Relaxed crystal structures

RbVCl3 (Pm-3m), relaxed in r2SCAN+U:
{"group": "Pm-3m", "cell": {"a": 5.016}, "sites": [["Rb", "1b", 0.5, 0.5, 0.5], ["V", "1a", 0, 0, 0], ["Cl", "3d", 0.5, 0, 0]]}

TlVCl3 (Pm-3m), relaxed in r2SCAN+U:
{"group": "Pm-3m", "cell": {"a": 4.976}, "sites": [["Tl", "1b", 0.5, 0.5, 0.5], ["V", "1a", 0, 0, 0], ["Cl", "3d", 0.5, 0, 0]]}

TlVCl3 (Pm-3m), relaxed in HSE06:
{"group": "Pm-3m", "cell": {"a": 4.99}, "sites": [["Tl", "1b", 0.5, 0.5, 0.5], ["V", "1a", 0, 0, 0], ["Cl", "3d", 0.5, 0, 0]]}

Tl2V2Cl5F (P4/mmm), relaxed in r2SCAN+U:
{"group": "P4/mmm", "cell": {"a": 5.028, "c": 9.082}, "sites": [["Tl", "1c", 0.5, 0.5, 0], ["Tl", "1d", 0.5, 0.5, 0.5], ["V", "2g", 0, 0, 0.2233], ["F", "1a", 0, 0, 0], ["Cl", "1b", 0, 0, 0.5], ["Cl", "4i", 0, 0.5, 0.2303]]}

Cu4VCl7 (F-43m), relaxed in r2SCAN+U:
{"group": "F-43m", "cell": {"a": 10.372}, "sites": [["Cu", "16e", 0.3772, 0.3772, 0.3772], ["V", "4a", 0, 0, 0], ["Cl", "24f", 0.2413, 0, 0], ["Cl", "4c", 0.25, 0.25, 0.25]]}

Cu4ScCl7 (F-43m), no spin, relaxed in r2SCAN+U:
{"group": "F-43m", "cell": {"a": 10.435}, "sites": [["Cu", "16e", 0.3774, 0.3774, 0.3774], ["Sc", "4a", 0, 0, 0], ["Cl", "24f", 0.2417, 0, 0], ["Cl", "4c", 0.25, 0.25, 0.25]]}

Cu4VSeCl6 (F-43m), relaxed in r2SCAN+U:
{"group": "F-43m", "cell": {"a": 10.457}, "sites": [["Cu", "16e", 0.3762, 0.3762, 0.3762], ["V", "4a", 0, 0, 0], ["Cl", "24f", 0.242, 0, 0], ["Se", "4c", 0.25, 0.25, 0.25]]}

Cu4VSCl6 (F-43m), relaxed in r2SCAN+U:
{"group": "F-43m", "cell": {"a": 10.358}, "sites": [["Cu", "16e", 0.3702, 0.3702, 0.3702], ["V", "4a", 0, 0, 0], ["Cl", "24f", 0.2425, 0, 0], ["S", "4c", 0.25, 0.25, 0.25]]}

Cu4VPCl6 (F-43m), relaxed in r2SCAN+U:
{"group": "F-43m", "cell": {"a": 10.376}, "sites": [["Cu", "16e", 0.3701, 0.3701, 0.3701], ["V", "4a", 0, 0, 0], ["Cl", "24f", 0.2436, 0, 0], ["P", "4c", 0.25, 0.25, 0.25]]}

VOCl (Pmmn), relaxed in r2SCAN+U:
{"group": "Pmmn", "origin": 2, "cell": {"a": 3.763, "b": 3.321, "c": 8.227}, "sites": [["V", "2b", 0.25, 0.75, 0.1122], ["O", "2a", 0.25, 0.25, 0.9564], ["Cl", "2a", 0.25, 0.25, 0.3192]]}
